Relaxed structures from a DFT study of Fe on Ga's site at the coherent twin boundary on (111) in GaAs (F-43m); a rotation twin

They can include metastable forms, forms that only their symmetry keeps from distorting, and reference structures, such as a clean host or a free molecule. Many lattices were held, and may come from another functional. Learned potentials proposed many of the starting structures, and made any amorphous part.

A periodic cell with the fault and a point defect at one site (120 As, 1 Fe and 119 Ga atoms, net moment 5 μB), relaxed in r2SCAN:
240
Lattice="12.0318 -6.9465 0 0 13.8931 0 0 0 32.7749" pbc="T T T"
As 6.017 -3.474 2.442
As 10.027 -3.474 2.441
As 0 -0.001 2.442
As 4.011 -0.001 2.442
As 8.022 -0.001 2.441
As 2.006 3.473 2.442
As 6.016 3.472 2.442
As 10.027 3.473 2.442
As 0.001 6.946 2.442
As 4.011 6.946 2.441
As 8.022 6.946 2.442
As 2.006 10.419 2.442
Ga 8.022 -4.632 3.26
Ga 2.006 -1.158 3.26
Ga 6.017 -1.158 3.26
Ga 10.028 -1.158 3.259
Ga 0.001 2.315 3.26
Ga 4.011 2.315 3.26
Ga 8.022 2.315 3.259
Ga 2.006 5.788 3.259
Ga 6.017 5.788 3.26
Ga 10.028 5.788 3.26
Ga 0.001 9.262 3.26
Ga 4.012 9.262 3.26
As 8.023 -4.632 5.715
As 2.006 -1.158 5.715
As 6.017 -1.158 5.714
As 10.027 -1.158 5.714
As 0.001 2.315 5.715
As 4.011 2.315 5.715
As 8.022 2.315 5.714
As 2.006 5.789 5.714
As 6.017 5.789 5.714
As 10.028 5.789 5.715
As 0.001 9.263 5.715
As 4.011 9.262 5.714
Ga 10.028 -5.789 6.541
Ga 4.012 -2.315 6.537
Ga 8.022 -2.316 6.538
Ga 2.006 1.157 6.541
Ga 6.017 1.158 6.538
Ga 10.028 1.158 6.538
Ga 0.001 4.631 6.537
Ga 4.012 4.631 6.538
Ga 8.023 4.631 6.537
Ga 2.006 8.104 6.538
Ga 6.017 8.104 6.538
Ga 0.001 11.578 6.541
As 10.028 -5.79 9.01
As 4.012 -2.316 9.007
As 8.022 -2.316 9.007
As 2.004 1.157 9.011
As 6.015 1.158 9.007
As 10.027 1.159 9.007
As 0 4.632 9.007
As 4.01 4.631 9.007
As 8.02 4.63 9.007
As 2.005 8.105 9.007
As 6.017 8.104 9.007
As 0 11.579 9.011
Ga 8.022 -4.632 9.828
Ga 2.007 -1.159 9.835
Ga 6.017 -1.158 9.826
Ga 10.026 -1.157 9.826
Ga 0 2.318 9.834
Ga 4.01 2.315 9.828
Ga 8.02 2.315 9.826
Ga 2.005 5.789 9.827
Ga 6.015 5.788 9.827
Ga 10.025 5.787 9.835
Ga 0 9.263 9.828
Ga 4.011 9.261 9.826
As 8.024 -4.632 12.281
As 6.017 -1.159 12.28
As 10.026 -1.156 12.28
As 1.982 -1.143 12.292
As 0 2.289 12.291
As 4.008 2.314 12.281
As 8.019 2.316 12.28
As 2.004 5.791 12.28
As 6.015 5.788 12.28
As 10.05 5.802 12.291
As 0 9.266 12.281
As 4.012 9.262 12.28
Ga 6.017 -3.475 13.099
Ga 10.032 -3.474 13.096
Fe 0 0 13.097
Ga 4.007 -0.004 13.096
Ga 8.021 0 13.1
Ga 1.999 3.473 13.096
Ga 6.014 3.473 13.099
Ga 10.024 3.479 13.096
Ga -0.001 6.949 13.099
Ga 4.01 6.947 13.1
Ga 8.025 6.942 13.096
Ga 2.007 10.426 13.096
As 0 0 15.524
As 6.016 -3.473 15.555
As 10.027 -3.475 15.552
As 4.008 0 15.553
As 8.021 0 15.555
As 2.003 3.471 15.553
As 6.015 3.474 15.555
As 10.027 3.476 15.553
As -0.001 6.947 15.554
As 4.01 6.947 15.555
As 8.023 6.947 15.553
As 2.004 10.422 15.553
Ga 10.032 -5.792 16.372
Ga 4.009 -2.315 16.372
Ga 8.022 -2.317 16.372
Ga 1.998 1.154 16.372
Ga 6.013 1.158 16.371
Ga 10.026 1.16 16.372
Ga -0.001 4.63 16.371
Ga 4.008 4.63 16.372
Ga 8.021 4.632 16.372
Ga 2.004 8.106 16.371
Ga 6.017 8.104 16.371
Ga -0.001 11.585 16.372
As 10.026 -5.789 18.829
As 4.01 -2.315 18.828
As 8.021 -2.315 18.828
As 2.005 1.158 18.829
As 6.016 1.158 18.828
As 10.026 1.158 18.828
As -0.001 4.631 18.828
As 4.01 4.631 18.828
As 8.021 4.631 18.828
As 2.005 8.104 18.827
As 6.015 8.104 18.828
As 0 11.578 18.829
Ga 8.019 -4.63 19.646
Ga 2.004 -1.158 19.647
Ga 6.015 -1.158 19.646
Ga 10.026 -1.158 19.646
Ga -0.001 2.315 19.646
Ga 4.011 2.316 19.646
Ga 8.02 2.316 19.646
Ga 2.004 5.789 19.646
Ga 6.015 5.788 19.646
Ga 10.026 5.789 19.647
Ga -0.001 9.261 19.646
Ga 4.01 9.262 19.646
As 8.02 -4.631 22.101
As 2.004 -1.158 22.101
As 6.015 -1.158 22.101
As 10.026 -1.158 22.101
As -0.001 2.315 22.101
As 4.01 2.315 22.101
As 8.02 2.315 22.101
As 2.004 5.789 22.1
As 6.015 5.788 22.101
As 10.026 5.789 22.101
As -0.001 9.262 22.101
As 4.01 9.262 22.101
Ga 6.014 -3.473 22.925
Ga 10.025 -3.474 22.925
Ga -0.001 0 22.925
Ga 4.009 0 22.925
Ga 8.02 0 22.925
Ga 12.031 -0.001 22.925
Ga 2.004 3.473 22.925
Ga 6.015 3.473 22.925
Ga 10.025 3.473 22.925
Ga 4.009 6.946 22.925
Ga 8.02 6.946 22.924
Ga 2.004 10.419 22.925
As 6.015 -3.474 25.394
As 10.026 -3.474 25.394
As -0.001 0 25.394
As 4.01 0 25.394
As 8.02 0 25.394
As 2.004 3.473 25.394
As 6.015 3.473 25.394
As 10.026 3.473 25.394
As -0.001 6.946 25.394
As 4.01 6.946 25.394
As 8.02 6.946 25.393
As 2.004 10.419 25.394
Ga 8.021 -4.631 26.214
Ga 2.005 -1.158 26.214
Ga 6.015 -1.158 26.214
Ga 10.026 -1.158 26.214
Ga -0.001 2.315 26.214
Ga 4.01 2.316 26.214
Ga 8.021 2.315 26.214
Ga 2.005 5.789 26.214
Ga 6.015 5.789 26.214
Ga 10.026 5.789 26.214
Ga -0.001 9.262 26.214
Ga 4.01 9.262 26.214
As 8.021 -4.632 28.668
As 2.005 -1.158 28.668
As 6.015 -1.158 28.668
As 10.026 -1.158 28.668
As 0 2.315 28.668
As 4.01 2.315 28.668
As 8.021 2.315 28.668
As 2.005 5.788 28.668
As 6.015 5.788 28.668
As 10.026 5.788 28.668
As 0 9.262 28.668
As 4.01 9.262 28.668
Ga 10.027 -5.789 29.486
Ga 4.011 -2.316 29.487
Ga 8.021 -2.316 29.486
Ga 2.005 1.157 29.486
Ga 6.016 1.158 29.486
Ga 10.027 1.157 29.486
Ga 0 4.631 29.486
Ga 4.011 4.631 29.486
Ga 8.021 4.631 29.486
Ga 2.005 8.104 29.486
Ga 6.016 8.104 29.486
Ga 0 11.577 29.486
As 10.027 -5.79 31.942
As 4.011 -2.316 31.943
As 8.021 -2.316 31.942
As 2.005 1.157 31.942
As 6.016 1.157 31.942
As 10.027 1.157 31.942
As 0 4.63 31.942
As 4.011 4.63 31.942
As 8.021 4.63 31.942
As 2.005 8.104 31.942
As 6.016 8.104 31.942
As 0 11.577 31.942
Ga 6.017 -3.474 32.761
Ga 10.027 -3.474 32.761
Ga 0.001 -0.001 32.761
Ga 4.011 0 32.761
Ga 8.022 0 32.76
Ga 2.006 3.473 32.761
Ga 6.016 3.473 32.761
Ga 10.027 3.473 32.761
Ga 0.001 6.946 32.761
Ga 4.011 6.946 32.76
Ga 8.022 6.946 32.761
Ga 2.006 10.42 32.761

A periodic cell with the fault and a point defect at one site (120 As, 1 Fe and 119 Ga atoms, net moment 5 μB), relaxed in r2SCAN:
240
Lattice="12.0318 -6.9465 0 0 13.8931 0 0 0 32.7749" pbc="T T T"
As 6.017 -3.472 2.442
As 10.026 -3.472 2.44
As 0.003 0.002 2.444
As 4.01 0.002 2.444
As 8.022 0.001 2.441
As 2.006 3.472 2.445
As 6.018 3.475 2.441
As 10.027 3.475 2.441
As 0.001 6.947 2.442
As 4.011 6.947 2.441
As 8.022 6.947 2.441
As 2.006 10.419 2.441
Ga 8.022 -4.63 3.258
Ga 12.03 -4.629 3.267
Ga 2.007 -1.159 3.267
Ga 6.016 -1.156 3.26
Ga 10.028 -1.156 3.259
Ga 4.014 2.318 3.267
Ga 8.023 2.317 3.259
Ga 2.006 5.789 3.26
Ga 6.017 5.79 3.259
Ga 10.029 5.79 3.259
Ga 0.001 9.263 3.259
Ga 4.012 9.263 3.259
As 8.021 -4.628 5.712
As 6.015 -1.154 5.714
As 10.027 -1.155 5.713
As 2.007 -1.124 5.724
As 0.026 2.303 5.723
As 3.985 2.302 5.724
As 8.024 2.318 5.713
As 2.007 5.788 5.713
As 6.019 5.79 5.713
As 10.031 5.792 5.713
As 0.003 9.263 5.713
As 4.013 9.264 5.713
Ga 10.032 -5.783 6.533
Ga 4.006 -2.311 6.533
Ga 8.022 -2.312 6.536
Ga 6.012 1.164 6.534
Ga 10.029 1.16 6.54
Ga 0.001 4.627 6.534
Ga 4.014 4.626 6.534
Ga 8.025 4.633 6.537
Ga 2.008 8.104 6.537
Ga 6.018 8.106 6.539
Ga 0.008 11.581 6.534
Fe 2.004 1.161 6.55
As 10.032 -5.784 9.003
As 4.011 -2.313 9.003
As 8.024 -2.313 9.005
As 2.008 1.16 8.976
As 6.016 1.16 9.004
As 10.029 1.16 9.007
As 0.002 4.63 9.004
As 4.013 4.63 9.003
As 8.024 4.633 9.005
As 2.008 8.106 9.006
As 6.019 8.106 9.006
As 0.005 11.581 9.004
Ga 8.025 -4.629 9.825
Ga 2.008 -1.15 9.828
Ga 6.016 -1.156 9.823
Ga 10.03 -1.158 9.825
Ga 0.008 2.314 9.828
Ga 4.008 2.314 9.829
Ga 8.022 2.317 9.825
Ga 2.008 5.788 9.823
Ga 6.017 5.789 9.825
Ga 10.031 5.792 9.822
Ga 0.004 9.265 9.825
Ga 4.013 9.265 9.825
As 8.024 -4.631 12.279
As 2.008 -1.157 12.283
As 6.018 -1.157 12.279
As 10.029 -1.156 12.28
As 0.002 2.316 12.283
As 4.013 2.316 12.283
As 8.023 2.316 12.28
As 2.007 5.789 12.278
As 6.018 5.789 12.28
As 10.029 5.79 12.277
As 0.003 9.264 12.28
As 4.014 9.263 12.28
Ga 6.018 -3.472 13.098
Ga 10.027 -3.472 13.098
Ga 0.001 0 13.098
Ga 4.013 0 13.099
Ga 8.023 0.001 13.098
Ga 2.007 3.474 13.099
Ga 6.019 3.474 13.099
Ga 10.028 3.475 13.097
Ga 0.002 6.947 13.098
Ga 4.012 6.947 13.097
Ga 8.024 6.947 13.097
Ga 2.008 10.419 13.098
As 6.017 -3.474 15.554
As 10.028 -3.474 15.554
As 0 0 15.554
As 4.012 -0.001 15.555
As 8.022 0 15.554
As 2.006 3.473 15.554
As 6.017 3.473 15.555
As 10.027 3.473 15.553
As 0.001 6.947 15.554
As 4.011 6.946 15.554
As 8.022 6.946 15.553
As 2.007 10.42 15.554
Ga 10.027 -5.789 16.372
Ga 4.012 -2.316 16.373
Ga 8.022 -2.316 16.372
Ga 2.006 1.157 16.372
Ga 6.017 1.157 16.373
Ga 10.027 1.158 16.372
Ga 0 4.631 16.373
Ga 4.011 4.631 16.373
Ga 8.022 4.631 16.372
Ga 2.006 8.104 16.373
Ga 6.017 8.103 16.372
Ga 0 11.577 16.372
As 8.021 -2.317 18.828
As 2.005 1.157 18.827
As 6.016 1.156 18.829
As 10.026 1.157 18.828
As -0.001 4.63 18.828
As 4.01 4.63 18.829
As 8.021 4.63 18.828
As 2.005 8.103 18.829
As 6.015 8.103 18.828
As 10.025 8.103 18.828
As -0.001 11.576 18.828
As 4.01 11.576 18.829
Ga 6.015 -1.16 19.647
Ga 10.026 -1.159 19.647
Ga -0.001 2.314 19.646
Ga 4.01 2.314 19.646
Ga 8.02 2.314 19.647
Ga 2.004 5.788 19.646
Ga 6.015 5.787 19.647
Ga 10.026 5.787 19.646
Ga -0.001 9.26 19.647
Ga 4.01 9.261 19.647
Ga 8.02 9.261 19.647
Ga 2.004 12.734 19.646
As 12.03 -4.633 22.1
As 6.014 -1.16 22.101
As 10.025 -1.159 22.101
As 4.009 2.314 22.1
As 8.019 2.314 22.101
As 12.03 2.314 22.101
As 2.003 5.787 22.101
As 6.014 5.787 22.101
As 10.025 5.787 22.101
As 4.009 9.26 22.101
As 8.019 9.26 22.101
As 2.003 12.734 22.1
Ga 10.024 -3.475 22.924
Ga 4.008 -0.002 22.924
Ga 8.019 -0.002 22.925
Ga 12.03 -0.002 22.925
Ga 2.003 3.471 22.924
Ga 6.014 3.471 22.925
Ga 10.024 3.471 22.925
Ga 4.008 6.945 22.925
Ga 8.019 6.944 22.925
Ga 12.03 6.945 22.924
Ga 2.003 10.418 22.925
Ga 6.014 10.418 22.925
As 10.025 -3.474 25.393
As 4.009 -0.001 25.393
As 8.019 -0.001 25.394
As 12.03 -0.001 25.394
As 2.003 3.472 25.393
As 6.014 3.472 25.394
As 10.025 3.472 25.394
As 4.009 6.945 25.394
As 8.019 6.945 25.394
As 12.03 6.945 25.393
As 2.003 10.419 25.394
As 6.014 10.419 25.394
Ga 12.03 -4.632 26.214
Ga 6.014 -1.159 26.214
Ga 10.025 -1.159 26.214
Ga 4.009 2.314 26.214
Ga 8.02 2.315 26.214
Ga 12.03 2.314 26.214
Ga 2.004 5.788 26.214
Ga 6.014 5.788 26.214
Ga 10.025 5.788 26.214
Ga 4.009 9.261 26.214
Ga 8.02 9.261 26.214
Ga 2.004 12.734 26.214
As 12.03 -4.632 28.668
As 6.014 -1.159 28.668
As 10.025 -1.159 28.668
As 4.009 2.314 28.668
As 8.02 2.314 28.668
As 12.03 2.315 28.668
As 2.004 5.788 28.668
As 6.014 5.788 28.668
As 10.024 5.788 28.668
As 4.009 9.261 28.668
As 8.02 9.261 28.668
As 2.004 12.735 28.668
Ga 4.009 -2.316 29.486
Ga 8.02 -2.317 29.486
Ga 2.004 1.157 29.487
Ga 6.014 1.157 29.486
Ga 10.025 1.157 29.486
Ga -0.001 4.63 29.486
Ga 4.009 4.63 29.486
Ga 8.019 4.63 29.486
Ga 12.031 4.631 29.486
Ga 2.004 8.104 29.486
Ga 6.014 8.104 29.486
Ga 10.026 8.103 29.486
As 10.027 -5.79 31.942
As 4.011 -2.315 31.942
As 8.021 -2.316 31.942
As 2.005 1.158 31.943
As 6.015 1.157 31.942
As 10.026 1.158 31.942
As 0.001 4.631 31.942
As 4.01 4.631 31.942
As 8.021 4.631 31.942
As 2.005 8.104 31.942
As 6.015 8.104 31.942
As -0.001 11.578 31.942
Ga 6.016 -3.474 32.761
Ga 10.027 -3.474 32.759
Ga 0.001 0 32.763
Ga 4.011 0 32.763
Ga 8.022 0 32.761
Ga 2.006 3.473 32.763
Ga 6.015 3.473 32.76
Ga 10.027 3.473 32.76
Ga 0 6.947 32.761
Ga 4.011 6.947 32.76
Ga 8.021 6.947 32.76
Ga 2.005 10.421 32.76

A periodic cell with the fault and a point defect at one site (120 As, 1 Fe and 119 Ga atoms, net moment 5 μB), relaxed in r2SCAN:
240
Lattice="12.0318 -6.9465 0 0 13.8931 0 0 0 32.7749" pbc="T T T"
As 6.015 -3.473 2.443
As 10.025 -3.473 2.443
As -0.001 0 2.443
As 4.009 0.001 2.442
As 8.02 0 2.442
As 2.005 3.473 2.442
As 6.014 3.473 2.442
As 10.025 3.473 2.442
As -0.001 6.946 2.443
As 4.01 6.947 2.442
As 8.02 6.947 2.443
As 2.004 10.42 2.443
Ga 8.02 -4.631 3.26
Ga 2.005 -1.156 3.26
Ga 6.015 -1.156 3.26
Ga 10.026 -1.157 3.26
Ga 0 2.316 3.26
Ga 4.01 2.316 3.264
Ga 8.019 2.316 3.26
Ga 2.005 5.788 3.26
Ga 6.015 5.788 3.26
Ga 10.026 5.789 3.26
Ga -0.001 9.262 3.26
Ga 4.01 9.262 3.26
As 8.019 -4.631 5.715
As 12.029 -4.63 5.715
As 6.014 -1.159 5.716
As 10.025 -1.158 5.714
As 4.009 2.315 5.717
As 8.02 2.316 5.716
As 12.03 2.316 5.714
As 2.004 5.789 5.716
As 6.015 5.789 5.715
As 10.024 5.789 5.714
As 4.009 9.262 5.714
As 2.004 12.734 5.716
Ga 10.025 -5.788 6.538
Ga 8.02 -2.315 6.537
Ga 12.03 -2.315 6.539
Ga 2.001 1.156 6.544
Ga 6.017 1.156 6.544
Ga 10.025 1.158 6.537
Ga 4.01 4.634 6.544
Ga 8.02 4.632 6.539
Ga 12.03 4.631 6.537
Ga 2.004 8.105 6.537
Ga 6.014 8.105 6.538
Ga 4.009 11.577 6.539
As 4.01 -2.311 9.007
As 8.022 -2.316 9.006
As 2.023 1.168 9.014
As 5.994 1.169 9.014
As 10.026 1.156 9.006
As 0.001 4.628 9.007
As 4.008 4.608 9.014
As 8.017 4.629 9.007
As 12.027 4.63 9.005
As 2.004 8.106 9.005
As 6.013 8.107 9.006
As 10.023 8.103 9.006
Ga 8.019 -4.631 9.829
Ga 2 -1.154 9.824
Ga 6.017 -1.153 9.824
Ga 10.028 -1.16 9.827
Ga 0.001 2.31 9.825
Fe 4.009 2.315 9.819
Ga 8.016 2.311 9.824
Ga 12.03 2.315 9.829
Ga 2.008 5.788 9.824
Ga 6.008 5.788 9.823
Ga 10.022 5.787 9.827
Ga 4.009 9.266 9.827
As 4.008 2.315 12.246
As 8.02 -4.63 12.282
As 2.004 -1.155 12.279
As 6.014 -1.156 12.279
As 10.026 -1.158 12.28
As 0.002 2.315 12.28
As 8.017 2.315 12.278
As 12.03 2.315 12.281
As 2.006 5.787 12.278
As 6.013 5.787 12.279
As 10.024 5.788 12.28
As 4.01 9.263 12.28
Ga 12.03 -6.947 13.097
Ga 6.014 -3.471 13.097
Ga 10.028 -3.474 13.097
Ga 4.009 0.007 13.096
Ga 8.019 0 13.096
Ga 2.01 3.469 13.096
Ga 6.008 3.469 13.095
Ga 10.023 3.472 13.096
Ga 0 6.945 13.097
Ga 4.009 6.946 13.096
Ga 8.018 6.946 13.096
Ga 2.004 10.421 13.096
As 6.017 -3.473 15.553
As 10.026 -3.473 15.553
As 0 -0.001 15.553
As 4.011 0 15.553
As 8.021 0 15.553
As 2.007 3.472 15.554
As 6.016 3.473 15.553
As 10.026 3.473 15.553
As 0 6.946 15.553
As 4.011 6.946 15.553
As 8.021 6.947 15.553
As 2.005 10.419 15.553
Ga 10.027 -5.789 16.371
Ga 8.021 -2.315 16.372
Ga 2.005 1.157 16.372
Ga 6.015 1.158 16.371
Ga 10.026 1.157 16.372
Ga 0 4.631 16.371
Ga 4.011 4.63 16.372
Ga 8.021 4.631 16.37
Ga 2.005 8.103 16.371
Ga 6.015 8.104 16.371
Ga 0 11.577 16.371
Ga 4.01 11.576 16.37
As 10.027 -5.789 18.827
As 4.012 -2.316 18.827
As 8.023 -2.316 18.828
As 2.007 1.157 18.827
As 6.017 1.157 18.827
As 10.027 1.158 18.828
As 0.001 4.631 18.827
As 4.012 4.631 18.828
As 8.022 4.631 18.827
As 2.006 8.104 18.827
As 6.017 8.104 18.827
As 0.001 11.577 18.827
Ga 8.022 -4.631 19.646
Ga 2.006 -1.158 19.645
Ga 6.017 -1.158 19.646
Ga 10.028 -1.158 19.646
Ga 0.001 2.315 19.645
Ga 4.012 2.315 19.646
Ga 8.022 2.315 19.646
Ga 2.006 5.788 19.645
Ga 6.017 5.788 19.646
Ga 10.028 5.788 19.646
Ga 0.001 9.261 19.646
Ga 4.012 9.261 19.645
As 8.023 -4.631 22.1
As 2.007 -1.158 22.1
As 6.017 -1.158 22.1
As 10.028 -1.158 22.1
As 0.002 2.315 22.1
As 4.013 2.315 22.1
As 8.023 2.315 22.1
As 2.007 5.789 22.1
As 6.018 5.788 22.1
As 10.028 5.789 22.1
As 0.002 9.262 22.1
As 4.013 9.262 22.1
Ga 6.017 -3.474 22.925
Ga 10.028 -3.474 22.925
Ga 0.002 -0.001 22.925
Ga 4.012 -0.001 22.924
Ga 8.022 -0.001 22.924
Ga 2.007 3.473 22.924
Ga 6.017 3.473 22.925
Ga 10.028 3.473 22.924
Ga 0.002 6.946 22.925
Ga 4.012 6.946 22.924
Ga 8.023 6.946 22.925
Ga 2.007 10.419 22.924
As 6.018 -3.473 25.394
As 10.028 -3.473 25.394
As 0.002 0 25.393
As 4.012 0 25.393
As 8.023 0 25.393
As 2.007 3.473 25.393
As 6.018 3.473 25.394
As 10.028 3.473 25.393
As 0.002 6.946 25.394
As 4.013 6.946 25.393
As 8.023 6.947 25.394
As 2.007 10.42 25.393
Ga 8.023 -4.631 26.214
Ga 2.007 -1.158 26.214
Ga 6.018 -1.158 26.214
Ga 10.029 -1.158 26.214
Ga 0.002 2.315 26.214
Ga 4.013 2.316 26.214
Ga 8.023 2.316 26.214
Ga 2.008 5.789 26.214
Ga 6.018 5.789 26.214
Ga 10.029 5.789 26.214
Ga 0.002 9.262 26.214
Ga 4.013 9.262 26.214
As 8.022 -4.631 28.669
As 2.007 -1.158 28.668
As 6.017 -1.158 28.668
As 10.027 -1.158 28.668
As 0.001 2.315 28.668
As 4.012 2.315 28.668
As 8.022 2.315 28.668
As 2.007 5.789 28.668
As 6.017 5.789 28.668
As 10.028 5.789 28.668
As 0.001 9.262 28.668
As 4.012 9.262 28.668
Ga 10.028 -5.789 29.487
Ga 4.012 -2.316 29.487
Ga 8.022 -2.316 29.487
Ga 2.007 1.158 29.487
Ga 6.017 1.158 29.487
Ga 10.028 1.158 29.487
Ga 0.001 4.631 29.486
Ga 4.012 4.631 29.486
Ga 8.023 4.631 29.487
Ga 2.007 8.104 29.487
Ga 6.017 8.105 29.487
Ga 0.001 11.578 29.487
As 10.026 -5.789 31.943
As 4.011 -2.316 31.943
As 8.021 -2.316 31.943
As 2.005 1.157 31.942
As 6.016 1.158 31.943
As 10.027 1.157 31.943
As 0 4.631 31.942
As 4.011 4.631 31.942
As 8.021 4.631 31.942
As 2.005 8.104 31.943
As 6.016 8.104 31.943
As 0 11.577 31.943
Ga 6.016 -3.473 32.762
Ga 10.027 -3.473 32.761
Ga 0.001 0 32.762
Ga 4.011 0 32.761
Ga 8.021 0 32.761
Ga 2.006 3.473 32.761
Ga 6.016 3.473 32.762
Ga 10.027 3.473 32.761
Ga 0.001 6.946 32.762
Ga 4.011 6.946 32.761
Ga 8.021 6.946 32.761
Ga 2.005 10.42 32.761
